Relaxed structures from a DFT study of Ni(PF3)4 adsorbed on Si-terminated NiSi2(111)

They can include metastable forms and reference structures, such as a clean host or a free molecule. Learned potentials proposed many of the starting structures, and made any amorphous part.

A slab (F12Ni49P4Si96), relaxed in rev-vdW-DF2 with the first 72 atoms held:
161
Lattice="13.3188 0 0 -6.6594 11.5344 0 0 0 32.5" pbc="T T F"
Si 2.22 0 6
Si 8.879 0 6
Si -1.11 1.922 6
Si 5.549 1.922 6
Si 2.22 3.845 6
Si 8.879 3.845 6
Si -1.11 5.767 6
Si 5.55 5.767 6
Si -4.44 7.69 6
Si 2.22 7.69 6
Si -1.11 9.612 6
Si 5.55 9.612 6
Ni 4.44 0 6.785
Ni 11.099 0 6.785
Ni 1.11 1.922 6.785
Ni 7.769 1.922 6.785
Ni -2.22 3.845 6.785
Ni 4.44 3.845 6.785
Ni 1.11 5.767 6.785
Ni 7.769 5.767 6.785
Ni -2.22 7.69 6.785
Ni 4.44 7.69 6.785
Ni -5.549 9.612 6.785
Ni 1.11 9.612 6.785
Si 0 0 7.57
Si 6.659 0 7.57
Si 3.33 1.922 7.57
Si 9.989 1.922 7.57
Si 0 3.845 7.57
Si 6.659 3.845 7.57
Si -3.33 5.767 7.57
Si 3.33 5.767 7.57
Si 0 7.69 7.57
Si 6.659 7.69 7.57
Si -3.33 9.612 7.57
Si 3.33 9.612 7.57
Si 4.44 0 9.139
Si 11.099 0 9.139
Si 1.11 1.922 9.139
Si 7.769 1.922 9.139
Si -2.22 3.845 9.139
Si 4.44 3.845 9.139
Si 1.11 5.767 9.139
Si 7.769 5.767 9.139
Si -2.22 7.69 9.139
Si 4.44 7.69 9.139
Si -5.549 9.612 9.139
Si 1.11 9.612 9.139
Ni 0 0 9.924
Ni 6.659 0 9.924
Ni 3.33 1.922 9.924
Ni 9.989 1.922 9.924
Ni 0 3.845 9.924
Ni 6.659 3.845 9.924
Ni -3.33 5.767 9.924
Ni 3.33 5.767 9.924
Ni 0 7.69 9.924
Ni 6.659 7.69 9.924
Ni -3.33 9.612 9.924
Ni 3.33 9.612 9.924
Si 2.22 0 10.709
Si 8.879 0 10.709
Si -1.11 1.922 10.709
Si 5.549 1.922 10.709
Si 2.22 3.845 10.709
Si 8.879 3.845 10.709
Si -1.11 5.767 10.709
Si 5.55 5.767 10.709
Si -4.44 7.69 10.709
Si 2.22 7.69 10.709
Si -1.11 9.612 10.709
Si 5.55 9.612 10.709
Si 0.006 0.008 12.276
Si 6.665 0.009 12.274
Si 3.335 1.932 12.275
Si 9.995 1.931 12.275
Si 0.005 3.853 12.275
Si 6.665 3.855 12.276
Si -3.325 5.776 12.276
Si 3.335 5.776 12.276
Si 0.005 7.698 12.275
Si 6.665 7.699 12.276
Si -3.325 9.62 12.276
Si 3.336 9.62 12.276
Ni 2.224 0.008 13.068
Ni 8.884 0.006 13.067
Ni -1.105 1.93 13.069
Ni 5.555 1.93 13.067
Ni 2.224 3.852 13.069
Ni 8.885 3.851 13.068
Ni -1.105 5.773 13.069
Ni 5.554 5.775 13.07
Ni -4.436 7.696 13.07
Ni 2.223 7.696 13.068
Ni -1.106 9.62 13.067
Ni 5.555 9.618 13.07
Si 4.442 0.004 13.853
Si 11.102 0.004 13.854
Si 1.113 1.927 13.855
Si 7.773 1.926 13.853
Si -2.216 3.848 13.855
Si 4.442 3.849 13.853
Si 1.112 5.771 13.855
Si 7.772 5.77 13.855
Si -2.218 7.693 13.853
Si 4.441 7.694 13.855
Si -5.546 9.616 13.856
Si 1.112 9.615 13.853
Si 2.224 0.009 15.446
Si 8.884 0.007 15.443
Si -1.104 1.929 15.447
Si 5.554 1.929 15.443
Si 2.225 3.852 15.447
Si 8.887 3.851 15.445
Si -1.105 5.774 15.446
Si 5.555 5.779 15.45
Si 2.223 7.695 15.446
Si -1.105 9.619 15.443
Si -4.439 7.695 15.45
Si 5.558 9.616 15.451
Ni 4.446 0.009 16.163
Ni 11.104 0.006 16.162
Ni 1.115 1.93 16.166
Ni 7.776 1.927 16.162
Ni -2.214 3.851 16.166
Ni 4.445 3.852 16.16
Ni 1.114 5.774 16.166
Ni 7.774 5.772 16.164
Ni -2.215 7.696 16.161
Ni 4.443 7.697 16.165
Ni -5.543 9.62 16.165
Ni 1.112 9.618 16.163
Si 0.006 0.007 16.899
Si 6.664 0.007 16.895
Si 3.336 1.932 16.898
Si 9.995 1.927 16.898
Si 6.665 3.847 16.882
Si 0.005 3.852 16.896
Si -3.325 5.773 16.898
Si 3.334 5.775 16.898
Si 0.003 7.697 16.899
Si 6.665 7.696 16.917
Si -3.321 9.622 16.884
Si 3.331 9.62 16.885
F 5.486 5.201 19.831
F -3.93 7.85 19.818
F 5.154 9.904 19.831
F 7.851 5.018 20.118
F 3.815 7.946 20.121
F -4.951 9.987 20.131
P 6.606 5.657 20.848
P -4.879 8.582 20.847
P 4.991 8.707 20.849
Ni 6.68 7.648 21.495
F 6.386 4.524 21.928
F -3.782 8.948 21.924
F 4.12 9.464 21.929
P 6.682 7.645 23.595
F 7.84 6.897 24.361
F 5.459 7.014 24.364
F 6.75 9.018 24.367

A slab (F12Ni49P4Si96), relaxed in rev-vdW-DF2 with the first 72 atoms held:
161
Lattice="13.3188 0 0 -6.6594 11.5344 0 0 0 32.5" pbc="T T F"
Si 2.22 0 6
Si 8.879 0 6
Si -1.11 1.922 6
Si 5.549 1.922 6
Si 2.22 3.845 6
Si 8.879 3.845 6
Si -1.11 5.767 6
Si 5.55 5.767 6
Si -4.44 7.69 6
Si 2.22 7.69 6
Si -1.11 9.612 6
Si 5.55 9.612 6
Ni 4.44 0 6.785
Ni 11.099 0 6.785
Ni 1.11 1.922 6.785
Ni 7.769 1.922 6.785
Ni -2.22 3.845 6.785
Ni 4.44 3.845 6.785
Ni 1.11 5.767 6.785
Ni 7.769 5.767 6.785
Ni -2.22 7.69 6.785
Ni 4.44 7.69 6.785
Ni -5.549 9.612 6.785
Ni 1.11 9.612 6.785
Si 0 0 7.57
Si 6.659 0 7.57
Si 3.33 1.922 7.57
Si 9.989 1.922 7.57
Si 0 3.845 7.57
Si 6.659 3.845 7.57
Si -3.33 5.767 7.57
Si 3.33 5.767 7.57
Si 0 7.69 7.57
Si 6.659 7.69 7.57
Si -3.33 9.612 7.57
Si 3.33 9.612 7.57
Si 4.44 0 9.139
Si 11.099 0 9.139
Si 1.11 1.922 9.139
Si 7.769 1.922 9.139
Si -2.22 3.845 9.139
Si 4.44 3.845 9.139
Si 1.11 5.767 9.139
Si 7.769 5.767 9.139
Si -2.22 7.69 9.139
Si 4.44 7.69 9.139
Si -5.549 9.612 9.139
Si 1.11 9.612 9.139
Ni 0 0 9.924
Ni 6.659 0 9.924
Ni 3.33 1.922 9.924
Ni 9.989 1.922 9.924
Ni 0 3.845 9.924
Ni 6.659 3.845 9.924
Ni -3.33 5.767 9.924
Ni 3.33 5.767 9.924
Ni 0 7.69 9.924
Ni 6.659 7.69 9.924
Ni -3.33 9.612 9.924
Ni 3.33 9.612 9.924
Si 2.22 0 10.709
Si 8.879 0 10.709
Si -1.11 1.922 10.709
Si 5.549 1.922 10.709
Si 2.22 3.845 10.709
Si 8.879 3.845 10.709
Si -1.11 5.767 10.709
Si 5.55 5.767 10.709
Si -4.44 7.69 10.709
Si 2.22 7.69 10.709
Si -1.11 9.612 10.709
Si 5.55 9.612 10.709
Si 0.005 0.009 12.276
Si 6.665 0.008 12.276
Si 3.335 1.931 12.275
Si 9.995 1.93 12.276
Si 0.006 3.854 12.275
Si 6.665 3.852 12.275
Si -3.324 5.776 12.274
Si 3.335 5.776 12.276
Si 0.006 7.699 12.276
Si 6.664 7.698 12.276
Si -3.325 9.621 12.275
Si 3.335 9.621 12.276
Ni 2.224 0.008 13.069
Ni 8.884 0.006 13.07
Ni -1.105 1.93 13.069
Ni 5.553 1.929 13.069
Ni 2.225 3.851 13.069
Ni 8.884 3.851 13.067
Ni -1.106 5.775 13.067
Ni 5.554 5.773 13.068
Ni -4.436 7.696 13.067
Ni 2.225 7.697 13.07
Ni -1.107 9.619 13.068
Ni 5.553 9.619 13.07
Si 4.441 0.004 13.855
Si 11.102 0.004 13.856
Si 1.113 1.926 13.855
Si 7.772 1.925 13.854
Si -2.217 3.849 13.853
Si 4.442 3.848 13.855
Si 1.113 5.771 13.853
Si 7.772 5.77 13.853
Si -2.218 7.693 13.853
Si 4.443 7.693 13.855
Si -5.548 9.616 13.853
Si 1.112 9.615 13.855
Si 2.224 0.007 15.446
Si -1.103 1.93 15.446
Si 5.554 1.928 15.447
Si 2.225 3.852 15.446
Si 8.884 3.851 15.444
Si -1.105 5.774 15.443
Si 5.554 5.772 15.445
Si -4.435 7.696 15.443
Si 2.228 7.699 15.45
Si -1.107 9.62 15.446
Si 8.885 0.002 15.451
Si 5.55 9.62 15.45
Ni 4.443 0.006 16.166
Ni 11.103 0.008 16.165
Ni 1.115 1.93 16.166
Ni 7.774 1.928 16.162
Ni -2.214 3.853 16.163
Ni 4.445 3.85 16.166
Ni 1.115 5.774 16.16
Ni 7.775 5.771 16.162
Ni -2.218 7.696 16.162
Ni 4.446 7.695 16.164
Ni -5.545 9.619 16.161
Ni 1.113 9.617 16.165
Si 0.004 0.007 16.898
Si 6.663 0.006 16.898
Si 3.334 1.929 16.896
Si 9.995 1.933 16.886
Si 6.666 3.849 16.898
Si 0.006 3.854 16.898
Si -3.325 5.774 16.895
Si 3.336 5.773 16.897
Si 0 7.695 16.884
Si 6.668 7.693 16.884
Si -3.328 9.618 16.898
Si 3.334 9.618 16.917
F 8.747 0.446 19.812
F 1.876 7.293 19.807
F 6.041 9.46 19.81
F 5.099 7.289 20.136
F 0.47 9.195 20.145
F 11.097 0.714 20.152
P 1.68 8.465 20.848
P 5.124 8.698 20.846
P 9.86 0.028 20.853
Ni 3.335 9.573 21.497
F 9.574 1.15 21.929
F 0.848 7.658 21.922
F 6.239 8.377 21.92
P 3.337 9.565 23.597
F 3.599 8.21 24.36
F 2.036 10.011 24.369
F 4.377 10.464 24.37

A slab (F12Ni49P4Si96), relaxed in rev-vdW-DF2 with the first 72 atoms held:
161
Lattice="13.3188 0 0 -6.6594 11.5344 0 0 0 32.5" pbc="T T F"
Si 2.22 0 6
Si 8.879 0 6
Si -1.11 1.922 6
Si 5.549 1.922 6
Si 2.22 3.845 6
Si 8.879 3.845 6
Si -1.11 5.767 6
Si 5.55 5.767 6
Si -4.44 7.69 6
Si 2.22 7.69 6
Si -1.11 9.612 6
Si 5.55 9.612 6
Ni 4.44 0 6.785
Ni 11.099 0 6.785
Ni 1.11 1.922 6.785
Ni 7.769 1.922 6.785
Ni -2.22 3.845 6.785
Ni 4.44 3.845 6.785
Ni 1.11 5.767 6.785
Ni 7.769 5.767 6.785
Ni -2.22 7.69 6.785
Ni 4.44 7.69 6.785
Ni -5.549 9.612 6.785
Ni 1.11 9.612 6.785
Si 0 0 7.57
Si 6.659 0 7.57
Si 3.33 1.922 7.57
Si 9.989 1.922 7.57
Si 0 3.845 7.57
Si 6.659 3.845 7.57
Si -3.33 5.767 7.57
Si 3.33 5.767 7.57
Si 0 7.69 7.57
Si 6.659 7.69 7.57
Si -3.33 9.612 7.57
Si 3.33 9.612 7.57
Si 4.44 0 9.139
Si 11.099 0 9.139
Si 1.11 1.922 9.139
Si 7.769 1.922 9.139
Si -2.22 3.845 9.139
Si 4.44 3.845 9.139
Si 1.11 5.767 9.139
Si 7.769 5.767 9.139
Si -2.22 7.69 9.139
Si 4.44 7.69 9.139
Si -5.549 9.612 9.139
Si 1.11 9.612 9.139
Ni 0 0 9.924
Ni 6.659 0 9.924
Ni 3.33 1.922 9.924
Ni 9.989 1.922 9.924
Ni 0 3.845 9.924
Ni 6.659 3.845 9.924
Ni -3.33 5.767 9.924
Ni 3.33 5.767 9.924
Ni 0 7.69 9.924
Ni 6.659 7.69 9.924
Ni -3.33 9.612 9.924
Ni 3.33 9.612 9.924
Si 2.22 0 10.709
Si 8.879 0 10.709
Si -1.11 1.922 10.709
Si 5.549 1.922 10.709
Si 2.22 3.845 10.709
Si 8.879 3.845 10.709
Si -1.11 5.767 10.709
Si 5.55 5.767 10.709
Si -4.44 7.69 10.709
Si 2.22 7.69 10.709
Si -1.11 9.612 10.709
Si 5.55 9.612 10.709
Si 0.005 0.01 12.276
Si 6.665 0.009 12.276
Si 3.335 1.931 12.276
Si 9.995 1.931 12.276
Si 0.005 3.854 12.276
Si 6.665 3.853 12.275
Si -3.324 5.776 12.276
Si 3.334 5.776 12.275
Si 0.005 7.699 12.276
Si 6.665 7.7 12.275
Si -3.324 9.621 12.276
Si 3.335 9.621 12.276
Ni 2.224 0.007 13.07
Ni 8.884 0.007 13.07
Ni -1.105 1.93 13.07
Ni 5.554 1.929 13.068
Ni 2.223 3.852 13.069
Ni 8.884 3.852 13.069
Ni -1.106 5.775 13.07
Ni 5.554 5.775 13.063
Ni -4.434 7.698 13.069
Ni 2.223 7.697 13.069
Ni -1.105 9.619 13.07
Ni 5.554 9.62 13.069
Si 4.442 3.849 13.85
Si 4.442 0.004 13.856
Si 11.101 0.005 13.856
Si 1.112 1.926 13.856
Si 7.772 1.926 13.855
Si -2.217 3.849 13.856
Si 1.112 5.771 13.855
Si 7.772 5.771 13.85
Si -2.217 7.694 13.856
Si 4.442 7.694 13.85
Si -5.547 9.616 13.855
Si 1.112 9.617 13.856
Si 2.224 0.007 15.448
Si 8.884 0.008 15.448
Si -1.105 1.93 15.449
Si 5.554 1.928 15.446
Si 2.223 3.851 15.446
Si 8.886 3.852 15.446
Si -1.105 5.775 15.448
Si 5.554 5.775 15.436
Si -4.433 7.698 15.446
Si 2.223 7.699 15.446
Si -1.105 9.62 15.449
Si 5.554 9.622 15.446
Ni 4.444 0.007 16.166
Ni 11.103 0.008 16.167
Ni 1.114 1.93 16.166
Ni 7.774 1.93 16.165
Ni -2.214 3.852 16.166
Ni 4.444 3.853 16.158
Ni 1.115 5.775 16.165
Ni 7.774 5.775 16.158
Ni -2.214 7.697 16.166
Ni 4.445 7.697 16.158
Ni -5.545 9.619 16.165
Ni 1.114 9.62 16.167
Si 0.005 0.006 16.9
Si 6.664 0.009 16.901
Si 3.335 1.931 16.896
Si 9.993 1.931 16.901
Si 0.007 3.853 16.901
Si 6.663 3.855 16.885
Si -3.325 5.775 16.896
Si 3.337 5.775 16.885
Si 0.006 7.697 16.901
Si 6.663 7.696 16.885
Si -3.326 9.619 16.9
Si 3.335 9.619 16.897
F 5.299 2.892 20.023
F 3.232 4.092 20.027
F 8.133 4.521 20.037
F 8.128 6.91 20.038
F 3.233 7.357 20.053
F 5.305 8.547 20.056
P 4.551 3.98 20.888
P 7.561 5.714 20.898
P 4.555 7.453 20.912
Ni 5.556 5.711 21.517
F 3.991 3.011 22.006
F 8.674 5.716 22.021
F 4.002 8.411 22.041
P 5.558 5.695 23.617
F 6.234 4.489 24.376
F 4.182 5.703 24.388
F 6.26 6.873 24.395

A slab (F12Ni49P4Si96), relaxed in rev-vdW-DF2 with the first 72 atoms held:
161
Lattice="13.3188 0 0 -6.6594 11.5344 0 0 0 32.5" pbc="T T F"
Si 2.22 0 6
Si 8.879 0 6
Si -1.11 1.922 6
Si 5.549 1.922 6
Si 2.22 3.845 6
Si 8.879 3.845 6
Si -1.11 5.767 6
Si 5.55 5.767 6
Si -4.44 7.69 6
Si 2.22 7.69 6
Si -1.11 9.612 6
Si 5.55 9.612 6
Ni 4.44 0 6.785
Ni 11.099 0 6.785
Ni 1.11 1.922 6.785
Ni 7.769 1.922 6.785
Ni -2.22 3.845 6.785
Ni 4.44 3.845 6.785
Ni 1.11 5.767 6.785
Ni 7.769 5.767 6.785
Ni -2.22 7.69 6.785
Ni 4.44 7.69 6.785
Ni -5.549 9.612 6.785
Ni 1.11 9.612 6.785
Si 0 0 7.57
Si 6.659 0 7.57
Si 3.33 1.922 7.57
Si 9.989 1.922 7.57
Si 0 3.845 7.57
Si 6.659 3.845 7.57
Si -3.33 5.767 7.57
Si 3.33 5.767 7.57
Si 0 7.69 7.57
Si 6.659 7.69 7.57
Si -3.33 9.612 7.57
Si 3.33 9.612 7.57
Si 4.44 0 9.139
Si 11.099 0 9.139
Si 1.11 1.922 9.139
Si 7.769 1.922 9.139
Si -2.22 3.845 9.139
Si 4.44 3.845 9.139
Si 1.11 5.767 9.139
Si 7.769 5.767 9.139
Si -2.22 7.69 9.139
Si 4.44 7.69 9.139
Si -5.549 9.612 9.139
Si 1.11 9.612 9.139
Ni 0 0 9.924
Ni 6.659 0 9.924
Ni 3.33 1.922 9.924
Ni 9.989 1.922 9.924
Ni 0 3.845 9.924
Ni 6.659 3.845 9.924
Ni -3.33 5.767 9.924
Ni 3.33 5.767 9.924
Ni 0 7.69 9.924
Ni 6.659 7.69 9.924
Ni -3.33 9.612 9.924
Ni 3.33 9.612 9.924
Si 2.22 0 10.709
Si 8.879 0 10.709
Si -1.11 1.922 10.709
Si 5.549 1.922 10.709
Si 2.22 3.845 10.709
Si 8.879 3.845 10.709
Si -1.11 5.767 10.709
Si 5.55 5.767 10.709
Si -4.44 7.69 10.709
Si 2.22 7.69 10.709
Si -1.11 9.612 10.709
Si 5.55 9.612 10.709
Si 0.004 0.009 12.276
Si 6.665 0.008 12.276
Si 3.335 1.932 12.274
Si 9.994 1.931 12.276
Si 0.005 3.855 12.275
Si 6.665 3.854 12.275
Si -3.325 5.777 12.275
Si 3.335 5.778 12.276
Si 0.005 7.699 12.276
Si 6.664 7.699 12.276
Si -3.325 9.621 12.275
Si 3.335 9.621 12.276
Ni 2.223 0.008 13.067
Ni 8.884 0.007 13.07
Ni -1.106 1.931 13.068
Ni 5.553 1.929 13.067
Ni 2.225 3.853 13.067
Ni 8.884 3.853 13.069
Ni -1.107 5.775 13.069
Ni 5.554 5.774 13.068
Ni -4.436 7.696 13.069
Ni 2.224 7.698 13.07
Ni -1.107 9.619 13.068
Ni 5.553 9.619 13.07
Si 4.441 0.004 13.853
Si 11.102 0.005 13.855
Si 1.112 1.928 13.853
Si 7.772 1.927 13.853
Si -2.217 3.85 13.855
Si 4.442 3.849 13.853
Si 1.112 5.772 13.853
Si 7.772 5.771 13.855
Si -2.218 7.694 13.855
Si 4.442 7.693 13.855
Si -5.548 9.616 13.853
Si 1.111 9.617 13.855
Si 2.224 0.008 15.443
Si 8.887 0.005 15.45
Si -1.106 1.933 15.446
Si 5.553 1.931 15.443
Si 2.224 3.853 15.443
Si 8.884 3.853 15.447
Si -1.106 5.776 15.446
Si 5.556 5.775 15.446
Si -4.436 7.698 15.447
Si 2.225 7.703 15.45
Si -1.107 9.618 15.446
Si 5.549 9.619 15.45
Ni 4.441 0.008 16.162
Ni 11.105 0.009 16.164
Ni 1.115 1.933 16.163
Ni 7.774 1.93 16.161
Ni -2.215 3.854 16.166
Ni 4.445 3.851 16.162
Ni 1.114 5.776 16.161
Ni 7.774 5.774 16.166
Ni -2.217 7.697 16.166
Ni 4.444 7.696 16.164
Ni -5.546 9.62 16.161
Ni 1.112 9.621 16.164
Si 0.007 0.011 16.884
Si 6.659 0.01 16.883
Si 3.334 1.931 16.895
Si 9.994 1.931 16.899
Si 0.006 3.855 16.898
Si 6.665 3.851 16.898
Si -3.326 5.775 16.896
Si 3.335 5.771 16.883
Si 0.004 7.698 16.898
Si 6.663 7.697 16.899
Si -3.328 9.62 16.898
Si 3.333 9.62 16.917
F 8.417 0.32 19.843
F 2.149 7.14 19.838
F 6.028 9.835 19.834
F 11.627 0.424 20.108
F 4.519 6.999 20.11
F 0.452 9.869 20.099
P 3.267 7.616 20.848
P 1.608 10.643 20.845
P 5.059 10.566 20.845
Ni 3.311 9.609 21.494
F 3.075 6.479 21.929
F 6.142 10.966 21.925
F 0.714 11.371 21.927
P 3.309 9.609 23.593
F 2.126 8.904 24.361
F 4.51 8.938 24.364
F 3.289 10.986 24.362
